Relaxed crystal structures

Ag2ZrSe3 (P31m), relaxed in r2SCAN:
{"group": "P31m", "cell": {"a": 6.952, "c": 6.923}, "sites": [["Zr", "2b", "1/3", "2/3", 0], ["Ag", "1a", 0, 0, 0.2732], ["Se", "3c", 0.372, 0, 0.2265], ["Se", "3c", 0.6743, 0, 0.8001], ["Ag", "3c", 0.3558, 0, 0.5967]]}

AgLaSe (P4/nmm), relaxed in r2SCAN:
{"group": "P4/nmm", "origin": 2, "cell": {"a": 4.215, "c": 8.852}, "sites": [["La", "2c", 0.25, 0.25, 0.7067], ["Ag", "2a", 0.75, 0.25, 0], ["Se", "2c", 0.25, 0.25, 0.3591]]}
